Relaxed surfaces of AlAs (P63mc)

Miller indices refer to the conventional cell with roughly a = 4.0 Å, c = 13.1 Å. A slab's termination, or an adsorbate's site, needn't be the most stable one. Unless it was free, the lattice is the bulk crystal's, which may come from another functional.

A (11-20) slab (24 Al and 24 As atoms), relaxed in r2SCAN+rVV10:
48
Lattice="6.9307 0 0 0 13.1083 0 0 0 23.9236" pbc="T T F"
As 3.311 2.508 6.71
As 3.62 9.062 6.71
As 5.85 5.722 6.784
As 1.081 12.276 6.784
Al 3.151 0.212 7.399
Al 3.779 6.766 7.399
Al 5.372 3.472 7.47
Al 1.559 10.026 7.47
Al 2.332 3.223 8.849
Al 4.598 9.777 8.849
Al 6.887 6.477 8.874
Al 0.044 13.031 8.874
As 0.009 2.392 8.978
As 2.28 5.69 8.965
As 6.921 8.946 8.978
As 4.65 12.244 8.965
As 3.453 2.409 10.911
As 5.772 5.691 10.938
As 3.478 8.963 10.911
As 1.159 12.245 10.938
Al 5.779 3.22 11.002
Al 3.452 6.504 10.986
Al 1.152 9.774 11.002
Al 3.479 13.058 10.986
Al 2.313 3.22 12.921
Al 6.917 6.504 12.938
Al 4.617 9.774 12.921
Al 0.014 13.058 12.938
As 6.918 2.409 13.012
As 2.307 5.691 12.986
As 0.012 8.963 13.012
As 4.624 12.245 12.986
As 3.475 2.392 14.945
As 3.456 8.946 14.945
As 5.746 5.69 14.958
Al 3.421 6.477 15.05
As 1.185 12.244 14.958
Al 3.509 13.031 15.05
Al 5.798 3.223 15.075
Al 1.133 9.777 15.075
Al 6.617 0.212 16.525
Al 1.906 3.472 16.454
Al 0.314 6.766 16.525
Al 5.024 10.026 16.454
As 2.384 5.722 17.14
As 4.546 12.276 17.14
As 6.776 2.508 17.213
As 0.154 9.062 17.213

A (21-30) slab (32 Al and 32 As atoms), relaxed in r2SCAN+rVV10:
64
Lattice="10.5868 0 0 0 13.1083 0 0 0 23.9616" pbc="T T F"
As 0.685 12.294 6.773
As 2.907 2.505 7.138
As 3.247 9.066 7.206
Al 1.123 10.105 7.549
As 5.393 5.701 7.689
Al 2.611 0.208 7.751
Al 3.27 6.78 7.908
As 7.5 12.355 8.017
Al 4.789 3.439 8.266
As 9.738 2.476 8.435
Al 9.784 0.031 8.591
As 9.836 8.989 8.669
Al 7.694 10.154 8.774
Al 1.412 3.084 9.028
As 1.531 5.611 9.132
Al 9.987 6.665 9.225
Al 3.771 9.778 9.507
As 3.817 12.244 9.57
Al 6.011 6.446 9.934
Al 6.128 13.031 9.917
As 6.095 2.386 10.014
As 6.036 8.924 10.019
Al 8.443 3.131 10.345
As 8.267 5.619 10.482
As 10.582 12.258 10.829
Al 0.026 9.798 10.967
As 2.27 2.403 11.283
As 2.301 8.943 11.324
Al 2.274 13.051 11.309
Al 2.273 6.477 11.373
Al 4.557 3.206 11.746
As 4.562 5.684 11.786
Al 6.786 9.761 12.215
As 6.781 12.239 12.176
As 9.042 2.388 12.638
Al 9.07 13.031 12.589
Al 9.069 6.497 12.652
As 9.073 8.957 12.679
Al 0.73 3.244 12.995
As 0.761 5.704 13.132
As 3.076 12.173 13.48
Al 2.9 9.685 13.616
As 5.307 2.37 13.943
As 5.248 8.94 13.948
Al 5.215 6.477 14.045
Al 5.332 13 14.028
As 7.526 5.69 14.392
Al 7.572 3.224 14.454
Al 1.357 0.111 14.737
As 9.812 12.165 14.83
Al 9.931 9.638 14.934
Al 3.649 3.6 15.188
As 1.507 2.435 15.293
Al 1.559 6.585 15.37
As 1.605 9.03 15.526
Al 6.554 9.993 15.696
As 3.843 5.801 15.945
Al 8.073 0.225 16.054
Al 8.732 6.762 16.211
As 5.95 12.255 16.273
Al 10.22 3.55 16.413
As 8.096 2.512 16.756
As 8.436 9.06 16.823
As 0.071 5.74 17.188

A (10-10) slab (12 Al and 12 As atoms), relaxed in r2SCAN+rVV10:
24
Lattice="4.0014 0 0 0 13.1083 0 0 0 23.1609" pbc="T T F"
As 0 12.402 6.706
Al 0 10.251 7.526
Al 2.001 0.062 7.944
As 2.001 2.497 7.862
As 2.001 8.991 8.099
Al 2.001 6.676 8.684
Al 0 2.963 9.118
As 0 5.541 9.302
As 2.001 12.255 10.336
Al 2.001 9.808 10.533
As 0 2.37 11.545
Al 0 13.022 11.511
As 0 8.925 11.615
Al 0 6.468 11.65
Al 2.001 3.253 12.628
As 2.001 5.701 12.825
As 0 12.095 13.858
Al 0 9.517 14.043
Al 2.001 0.122 14.477
As 2.001 2.437 15.062
Al 2.001 6.616 15.217
As 2.001 9.051 15.299
Al 0 3.697 15.635
As 0 5.848 16.455

A (10-16) slab (48 Al and 48 As atoms), relaxed in r2SCAN+rVV10 with the first 32 atoms held:
96
Lattice="8.0029 0 0 0 24.5792 0 0 0 24.0103" pbc="T T F"
Al 2.001 19.487 10.656
Al 6.002 19.487 10.656
As 0 23.731 10.89
As 4.001 23.731 10.89
Al 2.001 0.565 10.965
Al 6.002 0.565 10.965
Al 0 12.854 10.965
Al 4.001 12.854 10.965
As 0 4.803 11.19
As 4.001 4.803 11.19
As 2.001 17.093 11.19
As 6.002 17.093 11.19
Al 2.001 6.22 11.272
Al 6.002 6.22 11.272
As 0 10.464 11.506
As 4.001 10.464 11.506
Al 0 16.556 12.504
Al 4.001 16.556 12.504
As 2.001 20.8 12.738
As 6.002 20.8 12.738
Al 2.001 9.923 12.813
Al 6.002 9.923 12.813
Al 0 22.213 12.813
Al 4.001 22.213 12.813
As 2.001 1.872 13.039
As 6.002 1.872 13.039
As 0 14.161 13.039
As 4.001 14.161 13.039
Al 0 3.289 13.12
Al 4.001 3.289 13.12
As 2.001 7.533 13.354
As 6.002 7.533 13.354
As 4.002 4.896 6.968
As 8.002 4.877 6.993
As 4.01 10.555 7.305
As 7.996 10.556 7.304
As 2.047 22.741 7.274
As 5.959 22.734 7.296
Al 1.279 0.365 7.542
Al 6.723 0.359 7.551
As 4.046 16.1 7.592
As 7.971 16.087 7.593
Al 1.998 6.005 7.707
Al 6.004 6.001 7.715
Al 0.727 18.304 7.868
Al 3.297 18.318 7.894
Al 2.001 11.672 8.05
Al 6.003 11.694 8.072
Al 0.012 22.424 8.651
Al 3.992 22.499 8.708
Al 4.002 3.548 9.023
Al 2.008 15.824 8.966
Al 6.006 15.909 9.004
As 2.017 2.126 9.063
As 5.984 2.125 9.063
Al 8.001 3.527 9.058
Al 0 9.2 9.343
Al 4 9.197 9.341
As 1.999 7.772 9.357
As 6.003 7.774 9.37
As 4.031 20.089 9.377
As 7.972 20.057 9.365
As 2.002 13.434 9.702
As 6.002 13.466 9.708
Al 6.003 13.699 14.446
Al 2 13.824 14.413
As 4.004 17.926 14.569
As 8.002 17.918 14.569
Al 0.065 7.019 14.738
Al 3.948 7.159 14.707
Al 1.996 19.332 14.733
Al 6.008 19.336 14.733
As 1.991 11.396 14.817
As 4.001 23.472 14.861
Al 2.093 0.38 15.042
Al 5.91 0.377 15.041
As 5.999 11.17 14.99
As 0.001 23.64 14.959
As 4.007 4.754 15.138
As 0.002 4.524 15.315
Al 0.123 10.224 15.751
Al 3.865 10.256 15.771
Al 2.137 3.505 15.968
Al 5.873 3.495 15.954
Al 4.008 15.97 15.963
Al 7.998 15.965 15.966
Al 0.001 21.647 16.342
Al 4.002 21.572 16.347
As 2.003 14.816 16.645
As 6.001 14.788 16.637
As 0.729 8.192 16.87
As 3.27 8.22 16.882
As 1.983 20.417 16.951
As 6.02 20.418 16.952
As 2.735 1.536 17.176
As 5.274 1.535 17.175
